Relaxed crystal structures

Al3C (R-3m), relaxed in r2SCAN+rVV10:
{"group": "R-3m", "cell": {"a": 3.046, "c": 19.86}, "sites": [["Al", "3a", 0, 0, 0], ["Al", "6c", 0, 0, 0.2191], ["C", "3b", 0, 0, 0.5]]}

LiAlC (R-3m), relaxed in r2SCAN+rVV10:
{"group": "R-3m", "cell": {"a": 3.451, "c": 17.876}, "sites": [["Li", "6c", 0, 0, 0.1331], ["Al", "6c", 0, 0, 0.3807], ["C", "6c", 0, 0, 0.2605]]}

CaAlC (R-3m), relaxed in r2SCAN+rVV10:
{"group": "R-3m", "cell": {"a": 3.503, "c": 28.339}, "sites": [["Ca", "6c", 0, 0, 0.1088], ["Al", "6c", 0, 0, 0.3628], ["C", "6c", 0, 0, 0.2873]]}

LiAlC (R-3m), relaxed in r2SCAN+rVV10:
{"group": "R-3m", "cell": {"a": 3.402, "c": 22.255}, "sites": [["Li", "6c", 0, 0, 0.1093], ["Al", "6c", 0, 0, 0.2942], ["C", "6c", 0, 0, 0.3924]]}

BaPtAl (R-3m), relaxed in r2SCAN+rVV10:
{"group": "R-3m", "cell": {"a": 4.273, "c": 34.148}, "sites": [["Ba", "6c", 0, 0, 0.105], ["Al", "6c", 0, 0, 0.3607], ["Pt", "6c", 0, 0, 0.2881]]}

CsPt2Al2 (R-3m), relaxed in r2SCAN+rVV10:
{"group": "R-3m", "cell": {"a": 4.014, "c": 27.442}, "sites": [["Cs", "3b", 0, 0, 0.5], ["Al", "6c", 0, 0, 0.3653], ["Pt", "6c", 0, 0, 0.2745]]}

BaAlC (R-3m), relaxed in r2SCAN+rVV10:
{"group": "R-3m", "cell": {"a": 4.476, "c": 28.378}, "sites": [["Ba", "6c", 0, 0, 0.0935], ["Al", "6c", 0, 0, 0.3327], ["C", "6c", 0, 0, 0.4779]]}

BaThAl (R-3m), relaxed in r2SCAN+rVV10:
{"group": "R-3m", "cell": {"a": 4.28, "c": 43.327}, "sites": [["Ba", "6c", 0, 0, 0.2109], ["Th", "6c", 0, 0, 0.0475], ["Al", "6c", 0, 0, 0.3329]]}

LiAlC (Pnma), relaxed in r2SCAN+rVV10:
{"group": "Pnma", "cell": {"a": 6.915, "b": 3.453, "c": 5.004}, "sites": [["Li", "4c", 0.0991, 0.25, 0.0452], ["Al", "4c", 0.1423, 0.25, 0.5394], ["C", "4c", 0.3668, 0.25, 0.8032]]}

LiAlC (F-43m), relaxed in r2SCAN+rVV10:
{"group": "F-43m", "cell": {"a": 4.887}, "sites": [["Li", "4b", 0.5, 0.5, 0.5], ["Al", "4a", 0, 0, 0], ["C", "4c", 0.25, 0.25, 0.25]]}
